Relaxed crystal structures

FeGeSbO6 (P-31c), relaxed in r2SCAN+U:
{"group": "P-31c", "cell": {"a": 4.989, "c": 8.764}, "sites": [["Fe", "2b", 0, 0, 0], ["Ge", "2c", "1/3", "2/3", 0.25], ["Sb", "2d", "2/3", "1/3", 0.25], ["O", "12i", 0.013, 0.3519, 0.1309]]}
